Relaxed structures from a DFT study of an N vacancy near the interface of Si4O5N2 on Si(001)

They can include metastable forms and reference structures, such as a clean host or a free molecule. Learned potentials proposed many of the starting structures, and made any amorphous part.

A periodic cell (H6N21O54Si154, charge -1), relaxed in HSE06:
235
Lattice="11.5491 0 0 0 11.5491 0 -0.5436 -0.5228 28.8671" pbc="T T T"
O 10.917 7.275 0.136
O 3.306 11.329 0.336
O 0.402 11.364 0.322
Si 10.31 11.415 0.525
Si 9.307 3.828 0.558
O 5.158 6.042 0.611
Si 4.947 11.254 0.624
Si 2.195 3.578 0.665
Si 4.581 7.551 0.674
Si 5.179 3.302 0.827
Si 9.483 7.449 0.984
Si 2.284 7.601 1.043
Si 1.854 11.366 1.137
Si 9.584 1.795 1.827
O 5.569 8.091 1.85
Si 1.813 5.54 2.049
Si 9.577 9.576 1.973
Si 5.492 1.471 2.13
Si 5.479 5.251 2.05
Si 1.858 1.845 2.244
Si 9.4 5.521 2.215
Si 5.55 9.68 2.295
Si 1.835 9.441 2.4
Si 7.598 1.741 3.261
Si 11.376 1.878 3.427
Si 7.414 5.62 3.415
Si 11.418 5.58 3.44
Si 7.638 9.668 3.394
Si 3.669 5.585 3.527
Si 11.358 9.471 3.535
Si 3.718 1.743 3.642
Si 3.71 9.591 3.754
Si 7.523 3.671 4.735
Si 7.525 7.629 4.711
Si 11.39 -0.081 4.8
Si 7.612 -0.043 4.817
Si 11.382 7.52 4.835
Si 3.728 3.708 4.928
Si 11.402 3.726 4.871
Si 3.725 7.541 4.893
Si 3.669 -0.077 5.069
Si 5.697 -0.087 6.225
Si 9.502 -0.074 6.202
Si 1.773 3.713 6.248
Si 5.678 3.706 6.222
Si 9.438 3.73 6.169
Si 1.766 7.568 6.211
Si 5.673 7.592 6.2
Si 9.43 7.564 6.152
Si 1.696 -0.09 6.275
Si 9.446 5.659 7.55
Si 9.475 9.516 7.525
Si 1.756 1.812 7.624
Si 5.673 1.804 7.597
Si 9.486 1.828 7.578
Si 1.779 5.659 7.593
Si 5.686 5.661 7.561
Si 1.752 9.508 7.574
Si 5.665 9.529 7.564
Si 3.726 1.802 8.915
Si -0.166 5.669 8.932
Si 3.739 5.675 8.924
Si -0.165 9.524 8.927
Si 7.578 9.534 8.937
Si 3.712 9.559 8.901
Si -0.155 1.822 8.968
Si 7.578 1.807 8.959
Si 7.568 5.669 8.965
Si -0.142 -0.111 10.328
Si 3.724 -0.084 10.313
Si 7.573 -0.104 10.343
Si -0.143 3.74 10.303
Si 3.738 3.716 10.262
Si 7.565 3.726 10.299
Si -0.157 7.618 10.287
Si 3.745 7.643 10.258
Si 7.578 7.621 10.3
Si 1.818 3.724 11.62
Si 5.638 3.731 11.648
Si 9.481 3.711 11.644
Si 1.808 7.651 11.598
Si 1.806 -0.065 11.69
Si 5.632 -0.078 11.709
Si 9.499 -0.099 11.716
Si 9.488 7.625 11.674
Si 5.652 7.659 11.654
Si 9.478 5.648 12.925
Si 1.868 5.693 12.878
Si 5.677 5.692 12.923
Si 1.846 9.547 13.028
Si 5.657 1.848 13.091
Si 9.475 1.833 13.083
Si 1.766 1.859 13.093
Si 9.468 9.537 13.09
Si 5.662 9.561 13.094
Si -0.073 5.617 14.143
Si 7.577 5.505 14.264
Si 3.759 5.716 14.28
Si 3.715 1.867 14.444
Si -0.09 9.568 14.358
Si 7.581 1.797 14.499
Si -0.181 1.883 14.497
Si 3.74 9.486 14.475
Si 7.559 9.615 14.523
Si 0.007 7.518 15.458
Si 7.573 7.502 15.499
Si 3.699 3.867 15.731
Si -0.21 -0.108 15.799
Si 3.698 -0.092 15.767
Si -0.093 3.913 15.783
Si 3.802 7.516 15.839
Si 7.608 3.631 15.976
Si 7.575 -0.047 16.076
Si 9.587 7.141 16.582
Si 9.499 4.764 16.775
Si 5.649 4.49 16.872
Si 5.839 6.826 16.914
Si 1.763 6.92 16.897
Si 1.736 0.205 17.011
H 1.792 1.7 17.077
Si 1.832 4.432 17.066
Si 5.478 -0.093 17.3
O 7.679 2.429 17.34
Si 9.613 -0.097 17.452
O 1.384 7.814 18.227
O 5.241 10.061 18.192
N 9.685 7.442 18.318
N 5.395 1.272 18.425
O 9.591 10.088 18.354
O 10.065 1.072 18.548
Si 6.622 2.499 18.533
O 5.823 3.92 18.452
O 6.278 6.982 18.491
O 1.964 3.708 18.55
Si 9.674 5.794 18.843
Si 1.779 -0.112 19.341
Si 9.408 8.804 19.325
O 11.139 5.416 19.451
O 3.392 8.588 19.632
Si 4.374 9.876 19.573
N 3.463 -0.204 19.695
Si 1.784 8.321 19.696
Si 4.402 1.234 19.817
Si 7.155 7.028 19.846
N 0.959 1.442 19.898
Si 10.783 1.255 20.008
O 7.332 2.22 19.963
Si 1.849 2.998 20.012
N 7.823 8.63 19.956
N 1.139 9.931 20.023
N 8.471 5.865 20.08
N 3.379 2.45 20.597
O 1.336 7.058 20.691
O 10.376 8.918 20.686
O 7.52 -0.334 20.766
Si 0.417 5.667 20.808
O 5.421 9.647 20.781
O 10.555 -0.09 20.874
O 10.099 2.425 20.903
H 6.169 6.823 20.911
O 1.277 4.248 20.98
Si 7.027 9.698 21.012
Si -0.145 10.117 21.138
Si 6.985 1.155 21.15
N 5.307 1.129 21.328
Si 8.992 5.61 21.687
N 10.72 5.844 22.017
H 2.886 0.459 22.14
Si 3.832 1.574 22.09
Si 9.193 2.631 22.246
O 8.608 4.128 22.204
O 7.909 1.648 22.382
O 8.079 6.649 22.54
O 7.327 9.225 22.55
O 0.503 10.319 22.637
Si 7.217 7.787 23.282
O 5.625 7.421 23.357
O 10.074 2.4 23.575
O 3.916 2.028 23.656
H 1.288 4.79 23.68
Si 10.928 6.145 23.698
O 10.762 7.73 24.058
Si 0.978 10.857 24.121
H 7.061 4.371 24.334
N 0.831 5.45 24.293
O 3.219 8.072 24.333
O 2.472 -0.076 24.378
O 9.629 5.519 24.456
O 0.008 0.514 24.569
Si 4.702 7.504 24.681
Si 3.554 1.02 24.918
Si 10.463 1.634 24.933
N 7.809 7.736 24.896
N 0.865 9.456 25.099
N 7.099 4.94 25.166
Si 8.367 6.081 25.301
Si 10.893 8.73 25.331
O 4.887 0.243 25.417
O 4.604 6.024 25.371
Si 2.183 8.478 25.534
O 9.774 9.885 25.464
O 9.212 0.895 25.645
N 5.362 8.615 25.818
Si 1.332 5.528 25.941
O 11.029 2.735 25.966
Si 7.044 8.822 26.017
N 7.26 10.546 26.03
O 3.034 1.935 26.147
Si 5.731 5.14 26.166
O 1.806 7.05 26.205
Si 8.892 10.99 26.273
O 2.463 4.449 26.367
Si 5.91 -0.091 26.647
O 10.896 7.884 26.701
O 2.941 9.351 26.651
N 5.089 3.673 26.795
N 8.862 6.157 26.924
Si 3.396 3.284 27.008
N -0.012 5.228 26.981
Si 4.438 9.094 27.172
O 6.451 1.293 27.295
Si -0.405 3.588 27.328
O 6.298 6.022 27.417
Si 10.454 6.489 27.403
O 7.445 8.372 27.531
Si 6.06 2.747 27.932
Si 7.629 6.794 27.933
N 5.081 10.533 27.877
O 9.214 10.981 27.865
O 0.7 2.846 28.231
O 4.371 7.897 28.236
O 9.853 3.561 28.264
O 7.413 3.413 28.509
H 1.219 7.304 28.552
N 3.18 3.009 28.726

A periodic cell (H12N43O108Si308, charge +1), relaxed in HSE06:
471
Lattice="11.5491 11.5491 0 -11.5491 11.5491 0 -0.5436 -0.5228 28.8671" pbc="T T T"
O -0.646 18.825 0.138
O -0.63 7.27 0.156
O 3.304 11.321 0.344
O -11.155 11.357 0.333
O 0.395 11.356 0.331
O -8.247 11.322 0.355
Si -1.246 11.415 0.527
Si 10.302 11.411 0.523
Si -2.247 3.823 0.561
O 5.164 6.034 0.619
Si -6.607 11.248 0.638
Si 4.945 11.247 0.624
Si -2.252 15.377 0.574
O 5.147 17.582 0.617
Si 2.192 3.574 0.681
Si -6.977 7.541 0.683
Si 4.584 7.541 0.676
Si 2.188 15.115 0.659
Si -6.371 14.846 0.837
Si 5.172 14.84 0.826
Si -2.067 7.443 0.997
Si 2.284 7.588 1.041
Si -2.081 18.993 0.982
Si 2.273 19.14 1.044
Si -9.704 11.357 1.146
Si 1.849 11.355 1.139
Si -1.975 13.338 1.835
Si 9.572 13.336 1.829
O -5.995 8.076 1.867
O 5.561 8.08 1.862
Si -1.98 9.571 1.977
Si 9.564 9.568 1.972
Si 1.8 17.077 2.044
Si 1.805 5.534 2.055
Si -6.062 13.013 2.142
Si 5.486 13.011 2.133
Si -6.073 16.792 2.059
Si 5.47 16.786 2.05
Si -2.154 5.51 2.22
Si 1.85 13.383 2.245
Si -2.163 17.069 2.223
Si -6.008 9.668 2.304
Si 5.542 9.671 2.297
Si -9.701 13.384 2.254
Si 1.827 9.427 2.397
Si 1.823 20.978 2.403
Si -3.959 13.279 3.268
Si 7.587 13.274 3.266
Si -0.185 1.866 3.429
Si -4.144 5.604 3.415
Si -0.14 5.567 3.443
Si -3.92 9.655 3.396
Si 7.627 9.655 3.396
Si -0.179 13.412 3.43
Si -0.143 17.117 3.437
Si -4.145 17.16 3.426
Si 3.661 5.572 3.528
Si -0.197 9.458 3.533
Si 3.655 17.118 3.522
Si -0.204 21.007 3.532
Si -7.841 13.28 3.649
Si 3.71 13.279 3.64
Si -7.851 9.576 3.757
Si 3.7 9.576 3.753
Si -4.032 7.613 4.706
Si 7.511 7.618 4.714
Si -4.036 15.207 4.74
Si 7.512 15.204 4.736
Si -0.178 7.505 4.831
Si -0.162 11.45 4.802
Si -3.947 11.494 4.819
Si 7.595 11.488 4.822
Si 11.375 11.454 4.797
Si -0.179 19.054 4.829
Si -0.156 3.713 4.873
Si 3.713 7.526 4.89
Si -7.833 15.245 4.93
Si 3.713 15.243 4.925
Si -0.159 15.262 4.868
Si 3.713 19.073 4.888
Si -7.894 11.455 5.072
Si 3.657 11.457 5.065
Si -2.128 7.546 6.146
Si -2.13 19.093 6.145
Si -2.122 3.713 6.166
Si 1.766 3.698 6.249
Si 1.755 7.545 6.204
Si -5.887 7.571 6.188
Si 5.656 7.572 6.198
Si -5.865 11.447 6.221
Si 5.675 11.434 6.229
Si -2.054 11.456 6.198
Si 9.488 11.454 6.2
Si -5.884 15.239 6.222
Si 1.759 15.245 6.242
Si 5.663 15.233 6.216
Si -2.121 15.26 6.168
Si 1.753 19.098 6.202
Si -9.871 11.445 6.272
Si 1.693 11.436 6.279
Si -5.876 5.64 7.55
Si -2.111 5.642 7.544
Si -5.893 9.507 7.546
Si -2.081 9.497 7.518
Si 9.46 9.489 7.519
Si -2.113 17.19 7.545
Si -2.078 1.808 7.571
Si 1.749 1.797 7.623
Si 1.768 5.642 7.595
Si 1.746 9.475 7.569
Si 5.635 9.495 7.571
Si -5.893 13.337 7.596
Si 1.74 13.345 7.619
Si 5.648 13.328 7.591
Si -2.073 13.356 7.576
Si -5.883 17.192 7.562
Si 1.766 17.191 7.585
Si 1.732 21.036 7.561
Si 3.726 5.65 8.934
Si -3.994 5.651 8.949
Si -0.176 5.652 8.93
Si -7.85 9.546 8.865
Si -3.981 9.516 8.92
Si -0.168 9.508 8.913
Si 3.689 9.5 8.922
Si 7.558 9.508 8.923
Si -7.834 13.332 8.922
Si -3.986 13.325 8.949
Si 3.702 13.319 8.912
Si 7.556 13.33 8.942
Si -0.18 17.195 8.927
Si 3.726 17.201 8.909
Si -0.185 21.047 8.921
Si -0.166 1.802 8.953
Si -0.167 13.346 8.966
Si -3.996 17.194 8.953
Si -7.835 7.637 10.214
Si 3.721 15.24 10.248
Si -0.148 -0.134 10.306
Si -4.002 3.703 10.273
Si -0.153 3.716 10.291
Si -3.985 7.605 10.279
Si -0.151 7.61 10.273
Si 3.707 7.583 10.316
Si 7.553 7.591 10.291
Si -7.826 11.431 10.296
Si -3.989 11.418 10.337
Si -0.152 11.412 10.324
Si 3.666 11.417 10.297
Si 7.545 11.415 10.32
Si -7.835 15.249 10.275
Si -4 15.25 10.279
Si -0.146 15.268 10.298
Si -0.159 19.137 10.291
Si -2.087 3.671 11.612
Si 1.792 3.688 11.632
Si -2.058 7.637 11.632
Si -5.934 7.689 11.597
Si -5.912 15.228 11.639
Si -2.088 15.195 11.617
Si 1.812 15.236 11.618
Si 5.627 15.255 11.625
Si 1.809 19.174 11.593
Si 1.761 7.594 11.666
Si 5.661 7.652 11.69
Si -9.742 11.432 11.656
Si -5.925 11.442 11.704
Si -2.061 11.417 11.703
Si 1.771 11.431 11.712
Si 5.58 11.424 11.65
Si 9.482 11.431 11.671
Si -2.097 19.184 11.666
Si -2.024 5.641 12.833
Si -5.957 5.722 12.831
Si -1.976 17.131 12.883
Si 1.893 17.211 12.861
Si 1.774 5.618 12.953
Si 5.593 5.614 12.952
Si -9.698 9.516 13.02
Si 5.589 13.332 13.019
Si -2.081 1.792 13.051
Si 1.774 1.79 13.052
Si -5.899 9.546 13.104
Si -2.087 9.518 13.091
Si 1.804 9.502 13.086
Si 9.468 9.547 13.079
Si 5.62 9.572 13.108
Si -2.064 13.339 13.075
Si -5.92 13.365 13.092
Si 1.75 13.371 13.091
Si -3.985 5.8 14.024
Si -3.93 17.592 13.994
Si -0.022 17.136 14.152
Si -0.182 5.48 14.255
Si 3.685 5.691 14.33
Si 3.76 17.258 14.292
Si -0.088 21.076 14.338
Si -0.159 1.758 14.43
Si -0.143 9.479 14.418
Si 7.508 13.306 14.38
Si -7.86 13.38 14.443
Si 3.696 13.393 14.433
Si -7.816 9.479 14.487
Si 3.715 9.491 14.521
Si -3.984 9.643 14.526
Si 7.55 9.751 14.482
Si -3.974 13.318 14.455
Si -0.186 13.376 14.499
Si -4.176 3.89 15.268
Si 0.007 19.042 15.441
Si -0.101 7.404 15.538
Si -3.984 7.559 15.571
Si 7.555 7.709 15.582
Si 3.611 3.821 15.745
Si 3.678 15.392 15.726
Si -0.242 3.651 15.832
Si -7.757 7.511 15.847
Si -11.733 11.37 15.789
Si -7.854 11.444 15.791
Si -0.214 11.393 15.825
Si 3.722 11.479 15.807
Si -0.108 15.42 15.771
Si 3.741 7.504 15.863
Si -3.975 11.523 16.101
Si 7.612 11.579 16.067
Si -3.932 14.995 16.111
Si -1.967 18.72 16.577
Si -2.077 16.328 16.689
Si -2.463 3.874 16.751
Si -2.044 7.095 16.775
Si -5.942 16.018 16.816
Si 5.674 16.019 16.776
Si -5.727 6.817 16.929
Si 5.801 6.82 16.888
Si 1.701 6.879 16.937
Si 1.756 18.471 16.896
Si -9.817 11.736 17.031
Si 1.736 11.768 17.015
H 1.752 13.268 17.026
Si 1.712 4.369 17.092
H -9.805 13.234 17.051
Si 1.816 15.99 17.053
Si -6.082 11.469 17.334
Si 5.557 11.528 17.302
N -2.249 5.444 17.411
O -3.878 13.941 17.429
Si 9.666 11.43 17.451
Si -1.926 11.536 17.484
O -3.24 2.768 17.765
O 1.384 7.834 18.235
O -6.302 10.079 18.227
O 5.34 10.12 18.178
O 1.365 19.386 18.202
O 9.546 10.054 18.315
O 6.056 15.508 18.321
N -1.876 18.98 18.304
O 6.323 6.943 18.433
N -1.791 7.648 18.412
N 5.635 12.907 18.413
O -5.709 15.506 18.407
O -5.249 6.989 18.489
O -2.058 10.248 18.462
O -1.426 12.733 18.526
N -6.185 12.842 18.458
O 2 15.285 18.529
O -1.396 1.003 18.562
O 1.938 3.672 18.568
Si -4.978 14.063 18.604
Si 6.903 14.149 18.591
Si -1.904 17.338 18.832
Si -1.859 6.025 18.951
Si 1.829 11.497 19.344
Si -2.157 20.344 19.328
Si -2.17 8.952 19.421
Si -9.778 11.438 19.369
O -0.443 16.932 19.421
O -0.431 5.46 19.461
Si 4.418 9.941 19.531
O -8.17 8.591 19.612
O 3.41 8.667 19.561
Si -7.188 9.881 19.599
N 3.547 11.445 19.589
Si 1.804 8.37 19.695
N -8.097 11.348 19.718
Si 1.77 19.876 19.681
Si 4.524 12.87 19.776
Si -4.41 18.568 19.836
N 0.968 1.432 19.943
Si -4.413 7.072 19.879
N 7.805 8.621 19.949
Si -7.169 12.785 19.867
N 1.011 13.045 19.898
Si 1.838 2.998 20.05
N -3.758 8.676 20.009
N -10.425 9.929 20.022
N 1.182 9.99 20.043
Si -0.722 12.885 20.007
O -4.258 13.811 20.018
Si 1.907 14.585 20
Si -0.75 1.232 20.054
N -3.074 5.934 20.124
O 7.393 13.847 20.091
N -3.095 17.4 20.064
N -8.175 14.018 20.629
N 3.459 14.057 20.555
O 1.309 18.604 20.647
O 1.348 7.095 20.681
O -1.181 20.459 20.671
Si 0.42 5.703 20.824
O -1.182 9.034 20.755
O -6.165 9.659 20.823
O 5.428 9.686 20.762
O -4.061 11.239 20.805
O 7.549 11.229 20.771
Si 0.398 17.212 20.784
O -1.444 2.413 20.919
H -5.42 6.845 20.917
H 6.115 6.809 20.862
O 10.545 11.44 20.912
O -0.947 11.542 20.865
O -1.44 14.036 20.899
O 1.295 15.82 20.95
O 1.261 4.272 20.976
Si 7.032 9.713 21.014
Si -4.563 9.727 21.075
Si -0.107 10.201 21.167
Si -4.582 12.725 21.207
Si 7.028 12.71 21.212
Si -0.147 21.649 21.16
N 5.348 12.696 21.318
N -6.26 12.688 21.371
Si -2.556 5.639 21.733
Si -2.566 17.165 21.687
N -0.824 5.88 22.031
N -0.837 17.397 21.998
H 2.886 12.05 22.07
Si -7.734 13.142 22.136
Si 3.862 13.142 22.058
O -2.93 4.138 22.195
H -8.69 12.036 22.162
O -2.955 15.689 22.21
Si -2.336 2.644 22.275
Si -2.34 14.203 22.259
O -3.622 13.215 22.405
O 7.322 9.236 22.545
O 7.948 13.183 22.45
O -3.49 18.226 22.492
O -3.489 6.671 22.561
O -4.25 9.251 22.602
O -11.031 10.295 22.643
O 0.526 10.382 22.657
O 5.619 7.432 23.348
Si -4.347 7.802 23.323
Si 7.21 7.796 23.282
O -5.934 7.426 23.375
O -1.439 2.441 23.592
O 3.943 13.575 23.627
O -1.445 13.953 23.569
H 1.211 4.708 23.727
Si -0.614 6.161 23.722
O -7.646 13.591 23.695
H 1.262 16.313 23.696
Si -0.624 17.7 23.691
O -0.784 19.285 24.047
O -0.77 7.74 24.087
Si -10.568 10.852 24.132
Si 0.993 10.886 24.155
N 0.833 5.449 24.3
O -8.335 8.079 24.348
O 3.218 8.08 24.332
H -4.498 15.914 24.332
N 0.821 17 24.292
H -4.488 4.368 24.355
O -1.932 5.533 24.447
O -9.076 11.47 24.39
O 2.494 11.49 24.36
O -1.94 17.079 24.424
O 0.007 0.516 24.548
O 0.028 12.087 24.617
Si -6.856 7.508 24.702
Si 4.699 7.506 24.679
Si -1.072 1.641 24.943
N -3.744 7.744 24.924
Si 3.576 12.582 24.905
Si -1.09 13.194 24.947
N -3.74 19.285 24.887
Si -8.004 12.566 24.951
N 0.872 9.475 25.114
N 0.859 21.007 25.112
N -4.451 4.948 25.18
N -4.459 16.489 25.16
Si -3.183 6.087 25.318
Si -3.19 17.627 25.297
Si -0.663 20.28 25.329
O -6.95 6.026 25.388
O 4.598 6.023 25.363
Si -0.648 8.747 25.358
O -6.667 11.793 25.434
O 4.901 11.803 25.413
Si -9.372 8.481 25.549
Si 2.187 8.484 25.537
O -1.773 9.895 25.475
O 9.77 9.888 25.454
O -2.353 12.448 25.629
O 9.219 12.45 25.64
N -6.193 8.616 25.838
N 5.364 8.611 25.818
Si 1.324 17.078 25.945
O -0.498 2.73 25.98
Si 1.332 5.529 25.952
Si -4.512 8.826 26.046
Si 7.046 8.823 26.015
N -4.294 10.547 26.047
N 7.262 10.547 26.029
O -0.559 14.307 25.978
O 3.042 13.499 26.124
Si -5.82 5.145 26.181
O 1.796 7.055 26.199
O -8.529 13.478 26.177
Si -5.828 16.686 26.163
O 1.794 18.6 26.209
Si -2.663 11 26.277
Si 8.893 10.995 26.268
O 2.46 4.45 26.38
O 2.456 16.001 26.369
Si 5.915 11.46 26.65
O -0.65 7.898 26.727
O 2.946 9.347 26.66
O -8.617 9.351 26.67
Si -5.643 11.458 26.665
O -0.669 19.431 26.696
N -6.467 15.221 26.803
N 5.088 15.225 26.804
N -2.682 6.163 26.937
N -2.693 17.698 26.918
N -0.013 5.231 26.994
Si -8.16 14.833 27.025
Si 3.393 14.837 27.006
N -0.016 16.78 26.989
Si -7.12 9.095 27.189
Si 4.444 9.089 27.175
Si -0.403 3.59 27.341
O -5.1 12.842 27.308
O 6.457 12.843 27.3
Si -0.415 15.145 27.344
O -5.251 6.025 27.432
Si -1.091 6.496 27.419
O -5.26 17.571 27.412
Si -1.104 18.038 27.404
O 7.451 8.368 27.525
O -4.107 8.375 27.558
Si -3.92 6.794 27.947
N -6.473 10.533 27.894
N 5.083 10.532 27.878
O -2.336 11.002 27.869
O 9.216 10.984 27.861
Si -5.492 14.297 27.938
Si 6.058 14.294 27.935
Si -3.927 18.338 27.926
O 4.38 7.895 28.245
O 0.695 14.383 28.224
O 0.695 2.848 28.251
O -1.704 3.552 28.264
O -7.185 7.898 28.254
O -1.688 15.13 28.305
O -4.146 3.417 28.524
O -4.137 14.963 28.513
H 1.219 7.289 28.55
H 1.207 18.849 28.555
N 3.173 14.547 28.724
N -8.373 14.558 28.745
